Relaxed structures: P-3m1 CaO2H2(0001) on P42/nmc HgI2(001)

5 cells of CaO2H2(0001) on 3 of HgI2(001), with [1-100] along [110]; the film is strained by +4.6% and +0.6% in the plane and −2.1% along its normal. The learned potential PET-MAD placed the film on the substrate, for up to three pairs of terminations. DFT then relaxed up to 6 Å on each side of the interface, with the rest of the substrate held and the rest of the film rigid, and the same atoms of each slab alone.

The interface (20 Ca, 40 H, 12 Hg, 24 I and 40 O atoms), relaxed in r2SCAN+rVV10:
136
Lattice="4.4026 4.4026 0 -8.8052 4.4026 0 0 0 56" pbc="T T F"
I -6.59 4.402 6.656
I -2.188 4.402 6.656
I 2.215 4.402 6.656
Hg -8.79 4.395 8.427
Hg -4.388 4.395 8.427
Hg 0.015 4.395 8.427
I -4.391 2.2 10.193
I 0.012 2.2 10.193
I -4.391 6.602 10.193
I -6.604 4.403 12.839
I -2.201 4.403 12.839
I 2.201 4.403 12.839
Hg -2.201 2.201 14.609
Hg 2.201 2.201 14.609
Hg -2.201 6.604 14.609
I -4.403 2.201 16.38
I 0 2.201 16.38
I -4.403 6.604 16.38
I -6.604 4.403 19.125
I -2.201 4.403 19.125
I 2.201 4.403 19.125
Hg 0 0 20.895
Hg -4.403 4.403 20.895
Hg 0 4.403 20.895
I -4.403 2.201 22.665
I 0 2.201 22.665
I -4.403 6.604 22.665
I -6.592 4.413 25.366
I -2.194 4.404 25.363
I 2.197 4.389 25.369
Hg -1.981 2.179 27.101
Hg -6.383 6.581 27.139
Hg -1.975 6.59 27.107
I 0.154 2.231 28.898
I -4.227 2.285 28.887
I -4.218 6.723 28.891
H -2.327 2.805 31.164
H 1.155 3.737 31.162
H -8.531 4.52 31.158
H -5.01 5.29 31.188
H -1.531 6.224 31.181
O -2.366 2.763 32.123
O 1.159 3.65 32.118
O -8.527 4.515 32.118
O -5.013 5.377 32.144
O -1.507 6.273 32.139
Ca -0.324 2.155 33.209
Ca -6.501 3.91 33.235
Ca -2.977 4.791 33.248
Ca 0.55 5.678 33.222
Ca -5.613 7.435 33.206
O -4.456 3.302 34.345
O -0.924 4.191 34.337
O 2.596 5.078 34.325
O -7.097 5.962 34.328
O -3.584 6.836 34.341
H -4.452 3.297 35.309
H -0.908 4.192 35.301
H 2.61 5.087 35.289
H -7.092 5.981 35.292
H -3.591 6.847 35.305
H -2.377 2.752 35.844
H 1.147 3.639 35.844
H -8.542 4.516 35.844
H -5.026 5.387 35.844
H -1.507 6.269 35.844
O -2.381 2.753 36.808
O 1.141 3.633 36.808
O -8.544 4.514 36.808
O -5.022 5.394 36.808
O -1.5 6.275 36.808
Ca -0.338 2.154 37.92
Ca -6.501 3.915 37.92
Ca -2.979 4.796 37.92
Ca 0.543 5.676 37.92
Ca -5.621 7.437 37.92
O -4.458 3.314 39.031
O -0.936 4.194 39.031
O 2.586 5.075 39.031
O -7.1 5.955 39.031
O -3.578 6.836 39.031
H -4.454 3.316 39.998
H -0.932 4.197 39.998
H 2.59 5.077 39.998
H -7.096 5.958 39.998
H -3.574 6.838 39.998
H -2.382 2.752 40.47
H 1.14 3.632 40.47
H -8.546 4.513 40.47
H -5.024 5.393 40.47
H -1.502 6.274 40.47
O -2.381 2.753 41.437
O 1.141 3.633 41.437
O -8.544 4.514 41.437
O -5.022 5.394 41.437
O -1.5 6.275 41.437
Ca -0.338 2.154 42.549
Ca -6.501 3.915 42.549
Ca -2.979 4.796 42.549
Ca 0.543 5.676 42.549
Ca -5.621 7.437 42.549
O -4.458 3.314 43.66
O -0.936 4.194 43.66
O 2.586 5.075 43.66
O -7.1 5.955 43.66
O -3.578 6.836 43.66
H -4.457 3.316 44.622
H -0.935 4.196 44.622
H 2.587 5.077 44.622
H -7.099 5.957 44.622
H -3.577 6.838 44.622
H -2.389 2.755 45.167
H 1.133 3.635 45.167
H -8.552 4.516 45.167
H -5.03 5.396 45.167
H -1.508 6.277 45.167
O -2.384 2.762 46.128
O 1.139 3.643 46.128
O -8.547 4.523 46.128
O -5.025 5.404 46.128
O -1.503 6.284 46.128
Ca -0.343 2.161 47.236
Ca -6.507 3.922 47.236
Ca -2.985 4.803 47.236
Ca 0.537 5.683 47.236
Ca -5.627 7.444 47.236
O -4.471 3.317 48.336
O -0.949 4.197 48.336
O 2.573 5.078 48.336
O -7.113 5.958 48.336
O -3.59 6.839 48.336
H -4.458 3.321 49.294
H -0.936 4.202 49.294
H 2.586 5.082 49.294
H -7.099 5.963 49.294
H -3.577 6.843 49.294

The strained slab of P-3m1 CaO2H2(0001) alone (20 Ca, 40 H and 40 O atoms), relaxed in r2SCAN+rVV10:
100
Lattice="4.4026 4.4026 0 -8.8052 4.4026 0 0 0 32" pbc="T T F"
H -2.37 2.757 6.936
H 1.149 3.637 6.935
H -8.532 4.52 6.935
H -5.009 5.395 6.935
H -1.491 6.277 6.936
O -2.364 2.769 7.895
O 1.158 3.649 7.894
O -8.527 4.53 7.894
O -5.005 5.41 7.895
O -1.484 6.29 7.895
Ca -0.326 2.165 8.995
Ca -6.489 3.926 8.994
Ca -2.967 4.806 8.996
Ca 0.555 5.687 8.994
Ca -5.609 7.448 8.992
O -4.449 3.325 10.104
O -0.926 4.206 10.105
O 2.595 5.085 10.103
O -7.09 5.967 10.103
O -3.568 6.848 10.103
H -4.449 3.324 11.068
H -0.923 4.209 11.069
H 2.599 5.088 11.067
H -7.085 5.972 11.067
H -3.57 6.852 11.067
H -2.384 2.765 11.61
H 1.139 3.646 11.61
H -8.545 4.527 11.61
H -5.025 5.403 11.61
H -1.507 6.285 11.61
O -2.383 2.77 12.574
O 1.139 3.65 12.574
O -8.547 4.531 12.574
O -5.025 5.412 12.574
O -1.503 6.292 12.574
Ca -0.34 2.172 13.686
Ca -6.504 3.933 13.686
Ca -2.982 4.813 13.686
Ca 0.54 5.694 13.686
Ca -5.623 7.455 13.686
O -4.461 3.331 14.796
O -0.939 4.212 14.796
O 2.583 5.092 14.796
O -7.102 5.973 14.796
O -3.58 6.853 14.796
H -4.457 3.334 15.763
H -0.935 4.214 15.763
H 2.588 5.095 15.763
H -7.098 5.975 15.763
H -3.576 6.856 15.763
H -2.385 2.769 16.236
H 1.137 3.65 16.236
H -8.549 4.53 16.236
H -5.026 5.411 16.236
H -1.504 6.291 16.236
O -2.383 2.77 17.203
O 1.139 3.65 17.203
O -8.547 4.531 17.203
O -5.025 5.412 17.203
O -1.503 6.292 17.203
Ca -0.34 2.172 18.315
Ca -6.504 3.933 18.315
Ca -2.982 4.813 18.315
Ca 0.54 5.694 18.315
Ca -5.623 7.455 18.315
O -4.461 3.331 19.425
O -0.939 4.212 19.425
O 2.583 5.092 19.425
O -7.102 5.973 19.425
O -3.58 6.853 19.425
H -4.46 3.333 20.387
H -0.938 4.213 20.387
H 2.584 5.094 20.387
H -7.102 5.975 20.387
H -3.579 6.855 20.387
H -2.391 2.772 20.932
H 1.131 3.653 20.932
H -8.555 4.533 20.932
H -5.033 5.414 20.932
H -1.511 6.294 20.932
O -2.386 2.779 21.894
O 1.136 3.66 21.894
O -8.55 4.54 21.894
O -5.028 5.421 21.894
O -1.506 6.301 21.894
Ca -0.346 2.179 23.002
Ca -6.509 3.939 23.002
Ca -2.988 4.82 23.002
Ca 0.535 5.7 23.002
Ca -5.629 7.462 23.002
O -4.474 3.334 24.101
O -0.952 4.215 24.101
O 2.571 5.095 24.101
O -7.115 5.976 24.101
O -3.593 6.856 24.101
H -4.46 3.339 25.06
H -0.938 4.219 25.06
H 2.584 5.1 25.06
H -7.102 5.98 25.06
H -3.58 6.861 25.06
